Relaxed crystal structures

Ag2CdO(CO3) (Pmma), relaxed in r2SCAN+rVV10:
{"group": "Pmma", "cell": {"a": 6.001, "b": 5.735, "c": 6.218}, "sites": [["Cd", "2a", 0, 0, 0], ["Ag", "4k", 0.25, 0.253, 0.4851], ["C", "2f", 0.25, 0.5, 0.9338], ["O", "2e", 0.25, 0, 0.2338], ["O", "4k", 0.25, 0.3028, 0.8266], ["O", "2f", 0.25, 0.5, 0.1342]]}

ZnAu2SiS4 (P-42c), relaxed in r2SCAN+rVV10:
{"group": "P-42c", "cell": {"a": 5.95, "c": 11.994}, "sites": [["Si", "2a", 0, 0, 0.25], ["Zn", "2e", 0, 0, 0], ["Au", "4m", 0, 0.5, 0.1263], ["S", "8n", 0.2205, 0.1815, 0.1377]]}

HgAu2O(CO3) (P1), relaxed in r2SCAN+rVV10:
{"group": "P1", "cell": {"a": 5.338, "b": 5.256, "c": 4.896, "alpha": 100.89, "beta": 105.28, "gamma": 100.94}, "sites": [["Hg", "1a", 0.719, 0.259, 0.381], ["Au", "1a", 0.3765, 0.7065, 0.3553], ["Au", "1a", 0.3132, 0.3443, 0.773], ["C", "1a", 0.0259, 0.0062, 0.0531], ["O", "1a", 0.8717, 0.9534, 0.2079], ["O", "1a", 0.2096, 0.8838, 1.0435], ["O", "1a", 0.9998, 0.1872, 0.9122], ["O", "1a", 0.5993, 0.5386, 0.6347]]}

Cu2ZnSiS4 (P21/m), relaxed in r2SCAN+rVV10:
{"group": "P2_1/m", "cell": {"a": 6.443, "b": 7.344, "c": 6.2, "beta": 90.28}, "sites": [["Cu", "4f", 0.1993, -0.0018, 0.6389], ["Zn", "2e", 0.3114, 0.25, 0.14], ["Si", "2e", 0.6855, 0.25, 0.849], ["S", "2e", 0.6738, 0.25, 0.1962], ["S", "2e", 0.3615, 0.25, 0.7632], ["S", "4f", 0.8423, 0.0139, 0.7272]]}

Cu2ZnSiS4 (Cmcm), relaxed in r2SCAN:
{"group": "Cmcm", "cell": {"a": 9.107, "b": 9.01, "c": 7.365}, "sites": [["Cu", "8e", 0.1738, 0, 0], ["Zn", "4c", 0, 0.3339, 0.25], ["Si", "4c", 0, 0.6696, 0.25], ["S", "8f", 0, 0.1899, 0.5143], ["S", "8g", 0.1839, 0.519, 0.25]]}

Cu2CdSiS4 (P21/m), relaxed in r2SCAN+rVV10:
{"group": "P2_1/m", "cell": {"a": 6.518, "b": 7.65, "c": 6.187, "beta": 92.76}, "sites": [["Cu", "4f", 0.2083, -0.0014, 0.6484], ["Cd", "2e", 0.2932, 0.25, 0.128], ["Si", "2e", 0.6966, 0.25, 0.839], ["S", "2e", 0.691, 0.25, 0.1868], ["S", "2e", 0.3799, 0.25, 0.7219], ["S", "4f", 0.8547, 0.027, 0.7224]]}

Cu2CdSiS4 (Pnma), relaxed in r2SCAN+rVV10:
{"group": "Pnma", "cell": {"a": 12.921, "b": 7.621, "c": 6.205}, "sites": [["Cu", "8d", 0.1583, 0.0022, 0.1712], ["Cd", "4c", 0.3998, 0.25, 0.1501], ["Si", "4c", 0.0952, 0.25, 0.6745], ["S", "4c", 0.099, 0.25, 0.3281], ["S", "4c", 0.4347, 0.25, 0.7355], ["S", "8d", 0.1758, 0.0283, 0.8046]]}

Cu2CdSiS4 (C2/m), relaxed in r2SCAN+rVV10:
{"group": "I2/m", "cell": {"a": 9.129, "b": 7.583, "c": 9.109, "beta": 93.87}, "sites": [["Cu", "8j", 0.2921, 0.2498, 0.5682], ["Cd", "4i", 0.0768, 0, 0.2718], ["Si", "4i", 0.4247, 0, 0.2307], ["S", "4i", 0.2467, 0, 0.0601], ["S", "4i", 0.316, 0, 0.4349], ["S", "8j", 0.5678, 0.2241, 0.2153]]}

Cu2ZnSiS4 (C2/m), relaxed in r2SCAN+rVV10:
{"group": "I2/m", "cell": {"a": 8.918, "b": 7.306, "c": 9.044, "beta": 92.37}, "sites": [["Cu", "8j", 0.2829, 0.2526, 0.5783], ["Zn", "4i", 0.0859, 0, 0.2742], ["Si", "4i", 0.4185, 0, 0.2325], ["S", "4i", 0.2359, 0, 0.068], ["S", "4i", 0.2984, 0, 0.4352], ["S", "8j", 0.559, 0.2388, 0.2164]]}

Cu2CdSiS4 (P-1), relaxed in r2SCAN+rVV10:
{"group": "P-1", "cell": {"a": 7.123, "b": 7.263, "c": 7.427, "alpha": 102.31, "beta": 101, "gamma": 116.59}, "sites": [["Cu", "2i", 0.0336, 0.1771, 0.2017], ["Cu", "2i", 0.4107, 0.2868, 0.7039], ["Cd", "2i", 0.414, 0.7469, 0.6827], ["Si", "2i", 0.0878, 0.7403, 0.3038], ["S", "2i", 0.1843, 0.9267, 0.607], ["S", "2i", 0.1882, 0.9584, 0.1389], ["S", "2i", 0.2481, 0.5464, 0.3061], ["S", "2i", 0.2603, 0.4669, 0.839]]}
